Relaxed point defects in SiZn2Se4 (I-4)

Each is one defect in a periodic cell, named by the atoms that it adds and removes. Nearby atoms may have rearranged, and its site needn't be the most stable one. Unless it was free, the lattice is the bulk crystal's, which may come from another functional.

One Se vacancy (Se35Si9Zn18), relaxed in r2SCAN:
62
Lattice="0 0 -11.0561 8.1464 -8.1464 -5.5281 -16.2928 0 11.0561" pbc="T T T"
Se 6.597 -6.832 -12.488
Zn 2.731 -8.132 -11.015
Si 0.029 -5.41 -11.018
Se -1.343 -6.604 -9.618
Se 4.107 -6.607 -9.632
Se 1.382 -4.226 -9.597
Se -1.419 -1.185 -9.543
Zn 0.016 -8.137 -8.269
Zn -0.006 -2.691 -8.271
Zn 5.46 -8.101 -8.204
Se -3.833 -6.808 -6.936
Se 1.543 -6.774 -6.918
Se -1.513 -4.049 -6.88
Se 3.888 -4.026 -6.918
Se -3.919 -1.366 -6.898
Zn -5.018 -5.086 -5.774
Si -2.649 -8.145 -5.476
Zn 0.041 -5.401 -5.5
Zn 5.377 -5.376 -5.505
Si -8.115 -2.743 -5.47
Si -2.648 -2.642 -5.473
Si -8.178 -7.806 -5.109
Se -1.284 -6.947 -4.084
Se 4.042 -6.942 -4.086
Se -9.419 -3.994 -4.063
Se 1.355 -3.851 -4.087
Se -6.757 -1.532 -4.079
Se -1.306 -1.46 -4.055
Se -3.991 -3.839 -4.024
Zn -8.101 -5.947 -3.214
Zn -2.635 -5.44 -2.699
Zn 2.705 -5.396 -2.73
Se -6.69 -4.334 -1.573
Se -4.179 -6.838 -1.414
Se 1.203 -6.784 -1.373
Se -12.069 -4.03 -1.375
Se -1.129 -4.029 -1.38
Se -9.659 -1.364 -1.402
Se -4.236 -1.362 -1.39
Si -5.426 -5.473 -0.052
Zn -8.094 -2.845 -0.133
Zn -8.154 -8.092 0.015
Si -10.841 -5.423 -0.019
Zn -2.672 -2.679 0.022
Si -5.433 -0.007 0.02
Zn -13.595 -2.648 0.054
Se -6.807 -1.28 1.349
Se -6.773 -6.611 1.424
Se -4.072 -4.254 1.357
Se -9.481 -4.23 1.392
Se -12.2 -1.132 1.46
Zn -5.411 -2.733 2.738
Zn -10.837 -2.705 2.773
Se -14.779 -1.31 4.136
Se -9.37 -6.73 4.242
Se -6.918 -4.126 4.154
Se -9.299 -1.387 4.172
Si -13.577 -2.66 5.553
Zn -10.831 -0.013 5.578
Se -12.225 -1.502 6.998
Zn -13.644 -0.001 8.381
Se -15.137 -1.099 9.969
